Relaxed point defects in Pr8O7Br8 (P-4m2)

Each is one defect in a periodic cell, named by the atoms that it adds and removes. Nearby atoms may have rearranged, and its site needn't be the most stable one. Unless it was free, the lattice is the bulk crystal's, which may come from another functional.

One Pr vacancy (Br24O21Pr23, net moment 1 μB), relaxed in r2SCAN+rVV10:
68
Lattice="0 8.1897 -7.3519 8.1897 8.1897 -14.7038 -8.1897 -8.1897 -7.3519" pbc="T T T"
Br -0.056 6.153 -24.644
Pr -2.029 4.101 -23.219
O -0.057 4.023 -21.986
O 1.947 5.956 -21.813
Pr 4.022 10.187 -20.892
Pr -0.014 2.008 -20.778
Pr 0.026 5.922 -20.688
Br -2.076 -0.016 -19.405
Br -2.09 4.042 -19.358
Br 1.936 8.186 -19.392
Br 6.095 12.284 -19.367
Br 2.015 3.98 -19.255
Br -4.137 2.026 -17.381
Br 4.073 6.157 -17.399
Br 4.068 10.246 -17.386
Br -0.079 1.973 -17.267
Br -0.031 6.156 -17.32
Pr -2.176 -0.009 -16.024
Pr 2.106 8.18 -15.973
Pr -6.165 0.013 -15.893
Pr 2 4.011 -15.869
Pr -2.062 4.083 -15.877
Pr 6.116 8.187 -15.933
O -4.097 -4.076 -14.695
O -6.175 -2.03 -14.688
O -1.954 -1.948 -14.677
O -4.103 -0.008 -14.732
O -1.958 1.918 -14.671
O -4.068 4.045 -14.671
O 4.074 4.112 -14.708
O -2.009 6.178 -14.707
O 1.966 6.193 -14.712
O 6.143 6.174 -14.687
O 4.066 8.188 -14.73
O 6.136 10.194 -14.695
O -0.059 4.134 -14.64
O 1.935 2.207 -14.482
Pr -4.106 -2.022 -13.498
Pr -4.109 2.016 -13.494
Pr -0.042 6.115 -13.454
Pr 4.063 6.141 -13.541
Pr 4.075 10.226 -13.534
Pr 0.015 2.218 -13.358
Br -6.175 -0.026 -12.093
Br -1.973 -0.017 -12.079
Br 1.975 8.203 -12.074
Br -6.149 -4.097 -12.021
Br -2.042 4.137 -11.983
Br 2.002 4.192 -11.923
Br -4.096 -2.105 -9.996
Br -0.016 2.015 -9.963
Br -4.074 2.067 -10.003
Br 4.066 6.154 -10.021
Br -0.017 6.193 -9.945
Pr -2.271 -0.003 -8.601
Pr -6.169 -4.046 -8.482
Pr -2.073 4.089 -8.522
Pr 2.018 4.111 -8.514
O 1.977 2 -7.356
O -6.178 -6.164 -7.323
O -1.997 2.024 -7.348
O -0.014 4.112 -7.32
O -3.995 -0.002 -7.208
Pr -4.156 -2.004 -6.179
Pr -0.037 2.146 -6.089
Pr -0.017 6.133 -6.083
Br -1.967 0.02 -4.663
Br -0.008 2.046 -2.621
